Relaxed structures from a DFT study of these cases:
- Ta (Im-3m)
- pseudomorphic Ta on V(100)

They can include metastable forms and reference structures, such as a clean host or a free molecule. Learned potentials proposed many of the starting structures, and made any amorphous part.

Whole layers (TaV10, net moment 0.9 μB), relaxed in r2SCAN+rVV10 with the first 2 atoms held:
11
Lattice="2.9752 0 0 0 2.9752 0 0 0 35.4" pbc="T T F"
V 0 0 2
V 1.488 1.488 3.488
V 0 0 4.963
V 1.487 1.488 6.476
V 2.974 0 7.949
V 1.484 1.488 9.441
V 2.971 0 10.924
V 1.485 1.488 12.405
V 0.001 0 13.936
V 1.491 1.488 15.382
Ta 0.007 0 16.995

Whole layers (TaV10), relaxed in PBEsol with the first 2 atoms held:
11
Lattice="2.9587 0 0 0 2.9587 0 0 0 35.2035" pbc="T T F"
V 0 0 1.989
V 1.479 1.479 3.468
V 0 0 4.904
V 1.478 1.479 6.427
V 2.958 0 7.888
V 1.479 1.479 9.372
V 0.001 0 10.851
V 1.48 1.479 12.319
V 0 0 13.844
V 1.479 1.479 15.282
Ta 2.956 0 16.892

Whole layers (TaV10), relaxed in rev-vdW-DF2 with the first 2 atoms held:
11
Lattice="2.976 0 0 0 2.976 0 0 0 35.4096" pbc="T T F"
V 0 0 2
V 1.488 1.488 3.489
V 0 0 4.935
V 1.488 1.488 6.466
V 0 0 7.934
V 1.489 1.488 9.427
V 0.002 0 10.915
V 1.49 1.488 12.389
V 0.001 0 13.924
V 1.488 1.488 15.371
Ta 2.974 0 16.99

Whole layers (TaV10, net moment 0.5 μB), relaxed in RPBE with the first 2 atoms held:
11
Lattice="3.0213 0 0 0 3.0213 0 0 0 35.9483" pbc="T T F"
V 0 0 2.031
V 1.511 1.511 3.542
V 0 0 5.02
V 1.51 1.51 6.565
V 3.021 0 8.058
V 1.511 1.51 9.575
V 0 0 11.085
V 1.51 1.51 12.583
V 0.001 0 14.139
V 1.512 1.51 15.612
Ta 0 0 17.226

Whole layers (Ta2V10, net moment 0.7 μB), relaxed in r2SCAN+rVV10 with the first 2 atoms held:
12
Lattice="2.9752 0 0 0 2.9752 0 0 0 35.4" pbc="T T F"
V 0 0 2
V 1.488 1.488 3.488
V 0 0 4.963
V 1.488 1.488 6.475
V 2.975 0 7.947
V 1.487 1.488 9.44
V 2.974 0 10.92
V 1.488 1.488 12.405
V 0.002 0 13.908
V 1.491 1.488 15.366
Ta 0.005 0 17.058
Ta 1.494 1.488 19.004

Whole layers (Ta2V10), relaxed in PBEsol with the first 2 atoms held:
12
Lattice="2.9587 0 0 0 2.9587 0 0 0 35.2035" pbc="T T F"
V 0 0 1.989
V 1.479 1.479 3.468
V 0 0 4.904
V 1.479 1.479 6.426
V 0 0 7.885
V 1.481 1.479 9.37
V 0.003 0 10.846
V 1.482 1.479 12.319
V 0.001 0 13.819
V 1.478 1.479 15.265
Ta 2.957 0 16.955
Ta 1.479 1.479 18.894

Whole layers (Ta2V10), relaxed in rev-vdW-DF2 with the first 2 atoms held:
12
Lattice="2.976 0 0 0 2.976 0 0 0 35.4096" pbc="T T F"
V 0 0 2
V 1.488 1.488 3.489
V 0 0 4.934
V 1.488 1.488 6.465
V 0 0 7.932
V 1.49 1.488 9.426
V 0.004 0 10.911
V 1.491 1.488 12.391
V 0.001 0 13.9
V 1.487 1.488 15.355
Ta 2.974 0 17.054
Ta 1.488 1.488 19.005

Whole layers (Ta2V10, net moment 0.5 μB), relaxed in RPBE with the first 2 atoms held:
12
Lattice="3.0213 0 0 0 3.0213 0 0 0 35.9483" pbc="T T F"
V 0 0 2.031
V 1.511 1.511 3.542
V 0 0 5.018
V 1.511 1.511 6.562
V 0 0 8.056
V 1.513 1.511 9.571
V 0.003 0 11.076
V 1.513 1.51 12.584
V 0.001 0 14.108
V 1.508 1.511 15.594
Ta 3.018 0 17.305
Ta 1.507 1.511 19.25

Whole layers (Ta3V10, net moment 0.8 μB), relaxed in r2SCAN+rVV10 with the first 2 atoms held:
13
Lattice="2.9752 0 0 0 2.9752 0 0 0 35.4" pbc="T T F"
V 0 0 2
V 1.488 1.488 3.488
V 0 0 4.963
V 1.487 1.488 6.475
V 2.974 0 7.949
V 1.486 1.488 9.44
V 2.974 0 10.925
V 1.486 1.488 12.407
V 2.974 0 13.917
V 1.486 1.488 15.359
Ta 2.973 0 17.064
Ta 1.486 1.488 19.122
Ta 2.973 0 21.115

Whole layers (Ta3V10, net moment 0.8 μB), relaxed in r2SCAN+rVV10 with the first 2 atoms held:
13
Lattice="2.9752 0 0 0 2.9752 0 0 0 35.4" pbc="T T F"
V 0 0 2
V 1.488 1.488 3.488
V 0.004 0.001 4.962
V 1.502 1.489 6.474
V 0.027 0.003 7.949
V 1.529 1.491 9.439
V 0.054 0.004 10.924
V 1.549 1.492 12.406
V 0.061 0.004 13.918
V 1.546 1.491 15.356
Ta 0.056 0.003 17.061
Ta 1.589 1.491 19.117
Ta 0.321 0.003 21.091

Whole layers (Ta3V10), relaxed in PBEsol with the first 2 atoms held:
13
Lattice="2.9587 0 0 0 2.9587 0 0 0 35.2035" pbc="T T F"
V 0 0 1.989
V 1.479 1.479 3.468
V 2.957 0 4.904
V 1.477 1.479 6.426
V 2.956 0 7.887
V 1.478 1.48 9.369
V 0.001 0.001 10.85
V 1.484 1.48 12.319
V 0.004 0.001 13.83
V 1.485 1.48 15.254
Ta 0.014 0.001 16.948
Ta 1.556 1.48 19.023
Ta 0.304 0.001 20.989

Whole layers (Ta3V10), relaxed in rev-vdW-DF2 with the first 2 atoms held:
13
Lattice="2.976 0 0 0 2.976 0 0 0 35.4096" pbc="T T F"
V 0 0 2.001
V 1.488 1.488 3.489
V 2.976 0 4.934
V 1.487 1.488 6.465
V 0 0.001 7.934
V 1.492 1.489 9.426
V 0.011 0.002 10.915
V 1.503 1.49 12.391
V 0.011 0.002 13.913
V 1.497 1.49 15.344
Ta 0.017 0.001 17.048
Ta 1.57 1.489 19.138
Ta 0.332 0.002 21.116

Whole layers (Ta3V10, net moment 0.5 μB), relaxed in RPBE with the first 2 atoms held:
13
Lattice="3.0213 0 0 0 3.0213 0 0 0 35.9483" pbc="T T F"
V 0 0 2.031
V 1.511 1.511 3.542
V 0 0 5.018
V 1.511 1.511 6.562
V 0.001 0 8.057
V 1.513 1.51 9.57
V 0.005 0 11.081
V 1.517 1.51 12.583
V 0.004 0 14.118
V 1.512 1.51 15.584
Ta 0.004 0 17.306
Ta 1.563 1.511 19.368
Ta 0.269 0 21.336

Whole layers (TaV10), relaxed in PBEsol with the first 2 atoms held:
11
Lattice="2.9587 0 0 0 2.9587 0 0 0 35.2035" pbc="T T F"
V 0 0 1.989
V 1.479 1.479 3.468
V 0 0 4.904
V 1.48 1.479 6.426
V 0.001 0 7.887
V 1.48 1.479 9.363
V 0 0 10.85
V 1.479 1.479 12.317
V 0 0 13.8
Ta 1.479 1.479 15.472
V 2.958 0 17.058

Whole layers (TaV10, net moment 0.9 μB), relaxed in rev-vdW-DF2 with the first 2 atoms held:
11
Lattice="2.976 0 0 0 2.976 0 0 0 35.4096" pbc="T T F"
V 0 0 2
V 1.488 1.488 3.489
V 2.976 0 4.934
V 1.488 1.488 6.465
V 2.975 0 7.935
V 1.486 1.488 9.419
V 2.974 0 10.916
V 1.486 1.488 12.394
V 2.973 0 13.877
Ta 1.485 1.488 15.57
V 2.972 0 17.181

Whole layers (TaV10, net moment 1.9 μB), relaxed in RPBE with the first 2 atoms held:
11
Lattice="3.0213 0 0 0 3.0213 0 0 0 35.9483" pbc="T T F"
V 0 0 2.031
V 1.511 1.511 3.542
V 0 0 5.018
V 1.51 1.511 6.561
V 0 0 8.058
V 1.51 1.511 9.563
V 3.02 0 11.082
V 1.509 1.511 12.587
V 3.02 0 14.079
Ta 1.509 1.511 15.806
V 3.019 0 17.456

Whole layers (TaV10, net moment 2.6 μB), relaxed in r2SCAN+rVV10 with the first 2 atoms held:
11
Lattice="2.9752 0 0 0 2.9752 0 0 0 35.4" pbc="T T F"
V 0 0 2
V 1.488 1.488 3.488
V 0 0 4.961
V 1.487 1.488 6.475
V 2.974 0.002 7.952
V 1.486 1.49 9.43
V 2.973 0.003 10.922
V 1.486 1.491 12.423
V 2.974 0.004 13.863
Ta 1.486 1.492 15.589
V 2.974 0.004 17.344
